Relaxed structures from a DFT study of Zr(NMe2)4 adsorbed on bare β-Ga2O3(010)

They can include metastable forms and reference structures, such as a clean host or a free molecule. Learned potentials proposed many of the starting structures, and made any amorphous part.

A slab (C8Ga48H24N4O72Zr), relaxed in r2SCAN+rVV10 with the first 40 atoms held:
157
Lattice="11.595 0 0 -2.9132 11.8541 0 0 0 32" pbc="T T F"
O 1.456 0.069 5.014
O 7.253 0.069 5.014
O 1.499 3.641 5.036
O 7.296 3.641 5.036
O 4.134 3.983 5
O 9.931 3.983 5
O -1.263 7.878 5.001
O 4.535 7.878 5.001
O 1.372 8.219 5.035
O 7.17 8.219 5.035
O 1.415 11.791 5.014
O 7.213 11.791 5.014
Ga 1.415 1.8 5.404
Ga 7.213 1.8 5.404
Ga -0.049 4.481 5.366
Ga 5.748 4.481 5.366
Ga 2.92 7.38 5.366
Ga 8.718 7.38 5.366
Ga 1.456 10.06 5.404
Ga 7.253 10.06 5.404
Ga 4.34 0.983 6.488
Ga 10.137 0.983 6.488
Ga 3.006 4.064 6.47
Ga 8.803 4.064 6.47
Ga -0.135 7.796 6.471
Ga 5.663 7.796 6.471
Ga -1.469 10.877 6.488
Ga 4.329 10.877 6.488
O 0.099 5.854 6.574
O 5.896 5.854 6.574
O 2.772 6.006 6.574
O 8.57 6.006 6.574
O 0.068 2.008 6.723
O 5.866 2.008 6.723
O 2.818 2.07 6.684
O 8.616 2.07 6.684
O 0.053 9.79 6.684
O 5.85 9.79 6.684
O 2.803 9.852 6.723
O 8.6 9.852 6.723
O 9.977 4.061 8.04
O -1.318 7.787 8.04
O 4.287 0.005 8.072
O 7.282 0.013 8.074
O 10.105 0.043 8.136
O 7.343 3.881 8.127
O 4.176 4.076 8.116
O 4.493 7.771 8.06
O 1.311 7.97 8.089
O 7.113 7.978 8.126
O -1.42 11.851 8.114
Ga 1.318 1.902 8.234
Ga 7.121 1.911 8.248
O 1.571 3.869 8.154
Ga 0.008 4.892 8.171
Ga 5.795 4.942 8.221
Ga 2.866 6.933 8.185
Ga 8.663 6.942 8.19
Ga 1.534 9.947 8.225
Ga 7.344 9.982 8.259
Ga 8.786 4.017 9.52
Ga -0.126 7.826 9.512
Ga 5.699 7.856 9.538
Ga 4.33 1.014 9.569
Ga 3.004 4.047 9.638
O 0.101 9.806 9.631
O 5.912 9.808 9.617
Ga 4.358 10.828 9.56
Ga 10.119 1.015 9.703
O 0.139 1.906 9.742
O 5.932 1.878 9.747
O 8.555 2.047 9.677
O 2.778 2.074 9.705
O 0.072 5.913 9.661
O 8.581 5.914 9.684
O 2.875 5.957 9.723
O 2.743 9.966 9.693
O 8.539 9.984 9.743
Ga -1.443 10.841 9.653
O 5.782 5.923 9.769
O 10.045 3.967 11.006
O -1.384 7.838 11.008
O 1.34 8.002 10.995
O 4.237 0.039 11.147
O 7.254 3.852 11.125
O 7.219 8.011 11.146
O 4.476 8.071 11.068
Ga 1.359 1.884 11.23
O 1.537 3.9 11.199
Ga 2.926 7.072 11.229
O 4.472 11.74 11.191
O -1.407 11.813 11.236
O 10.111 0.058 11.325
Ga 7.144 1.838 11.335
O 4.145 3.922 11.324
Ga -0.032 4.963 11.254
Ga 8.69 6.852 11.302
Ga 1.534 9.967 11.265
Ga 5.732 4.917 11.375
Ga 7.54 9.974 11.404
Ga 8.716 4.083 12.332
Ga -0.046 7.729 12.31
Ga 4.35 10.284 12.311
Ga 4.361 1.393 12.371
Ga 5.807 7.729 12.397
Ga 2.759 4.422 12.584
O 0.085 9.534 12.642
O 8.639 2.257 12.652
O 0.049 5.996 12.742
O 2.713 9.865 12.716
Ga -1.334 10.698 12.737
Ga 10.132 1.184 12.785
O 2.686 1.85 12.8
O 5.961 1.894 12.794
O 0.15 2.139 12.751
O 8.704 5.806 12.787
O 5.819 6.009 12.821
O 2.936 6.195 12.765
O 5.911 9.553 12.83
O 8.651 9.95 12.855
H 1.22 11.077 13.842
Zr 1.27 1.791 14.446
N 2.336 3.851 14.411
N -0.798 11.566 14.479
H 4.331 3.086 14.563
C 0.686 11.616 14.632
H 3.977 0.789 14.717
N 10.471 0.903 14.669
H 7.394 10.65 14.653
H 0.499 4.852 14.768
H 1.913 5.877 14.884
H 4.164 4.789 14.98
H 8.691 1.988 15.148
H 10.147 2.978 15.058
C 3.673 3.811 15.053
C 1.535 4.877 15.112
H -2.372 10.386 15.269
H 5.98 11.49 15.3
C 7.078 11.498 15.258
C 9.764 1.996 15.367
H -0.779 9.649 15.389
C -1.328 10.592 15.471
H 0.98 11.126 15.562
H 3.576 3.551 16.111
H 1.583 4.698 16.188
H 7.445 11.395 16.287
H 9.903 1.893 16.443
N 1.25 2.055 16.535
H -1.22 10.97 16.489
H 3.097 1.012 16.639
H -0.317 3.411 16.96
C 2.372 1.511 17.281
C 0.423 2.796 17.467
H 2.915 2.297 17.827
H 2.041 0.777 18.033
H 1.039 3.472 18.079
H -0.104 2.13 18.168
